Relaxed structures from a DFT study of the aqueous cleavage of the In-Sb bond of In(OH)2(H2O)-SbH2 (a cluster model of InSb) by HBr; 3 further explicit waters, its parts already together

They can include metastable forms and fragments. Learned potentials proposed many of the starting structures.

The reactants' complex (1 Br, 13 H, 1 In, 6 O and 1 Sb atoms, singlet), relaxed in B3LYP-D4 in a continuum of water:
22
pbc="F F F"
O 0.592 1.423 -0.225
In -1.052 0.241 -1.15
O -2.452 1.079 0.147
O -1.795 -0.24 2.341
Sb -0.799 -0.359 -3.842
Br 2.424 -2.045 1.116
O -0.697 -1.532 0.227
O 0.826 0.687 2.346
O 2.806 0.266 -1.229
H 1.449 1.097 -0.618
H -3.349 0.981 -0.208
H -2.21 0.314 1.615
H -2.497 -0.477 2.964
H 0.887 -0.598 -3.592
H -0.541 1.311 -4.157
H -1.092 -1.286 1.103
H 0.258 -1.719 0.415
H -0.085 0.358 2.516
H 0.666 1.225 0.755
H 1.348 -0.122 2.157
H 2.522 -0.109 -2.079
H 2.791 -0.496 -0.604

The products' complex (1 Br, 13 H, 1 In, 6 O and 1 Sb atoms, singlet), relaxed in B3LYP-D4 in a continuum of water:
22
pbc="F F F"
O 1.711 0.585 0.536
In -0.155 1.179 1.161
O -0.649 0.087 2.828
O -1.56 0.383 -0.322
Sb 0.562 2.209 -2.766
Br -0.633 3.668 1.191
O -1.068 -2.134 -0.431
O 1.581 -1.681 -0.895
O -1.167 -2.487 2.279
H 2.075 1.25 -0.07
H -1.373 0.513 3.313
H -1.412 -0.632 -0.415
H -1.368 0.768 -1.199
H 1.981 2.63 -1.894
H 1.482 1.699 -4.124
H -1.018 -1.531 2.528
H -0.096 -2.087 -0.615
H 0.414 3.801 -3.393
H 1.67 -0.848 -0.351
H 2.205 -2.31 -0.502
H -2.051 -2.702 2.611
H -1.131 -2.36 0.532

An intermediate (1 Br, 13 H, 1 In, 6 O and 1 Sb atoms, singlet), relaxed in B3LYP-D4 in a continuum of water:
22
pbc="F F F"
O 0.303 1.443 0.822
In -0.908 -0.347 1.362
O -0.667 -1.258 -0.537
O 1.934 -1.519 -1.063
Sb 0.035 -1.475 3.725
Br -3.247 0.805 1.121
O 2.794 0.575 0.423
O -1.296 0.266 -2.616
O -0.437 2.562 -1.477
H 0.026 1.891 -0.031
H -1.103 -2.124 -0.548
H 0.947 -1.45 -0.903
H 2.05 -1.363 -2.012
H -1.411 -1.023 4.538
H -0.655 -2.986 3.277
H 2.562 -0.221 -0.126
H 3.184 0.22 1.236
H -1.117 -0.344 -1.841
H 1.26 1.175 0.701
H -2.255 0.233 -2.75
H -0.814 1.773 -1.952
H -1.185 3.166 -1.35

An intermediate (1 Br, 13 H, 1 In, 6 O and 1 Sb atoms, singlet), relaxed in B3LYP-D4 in a continuum of water:
22
pbc="F F F"
O 2.184 -0.747 -0.589
In 0.363 0.18 -0.263
O -1.362 -0.278 -1.316
O -0.119 -1.469 1.257
Sb 0.162 2.226 1.674
Br -2.098 2.807 -2.647
O 0.867 1.752 -1.933
O -2.649 -1.87 0.36
O 1.771 -3.199 0.346
H 2.525 -0.521 -1.468
H -1.73 0.539 -1.709
H 0.471 -2.241 1.052
H -1.053 -1.758 1.078
H 1.011 2.013 3.111
H -1.392 2.546 2.234
H 0.675 3.751 1.183
H 0.02 2.199 -2.205
H 1.448 2.463 -1.615
H -3.313 -1.392 0.879
H -2.32 -1.215 -0.323
H 2.468 -3.438 0.975
H 2.075 -2.349 -0.081
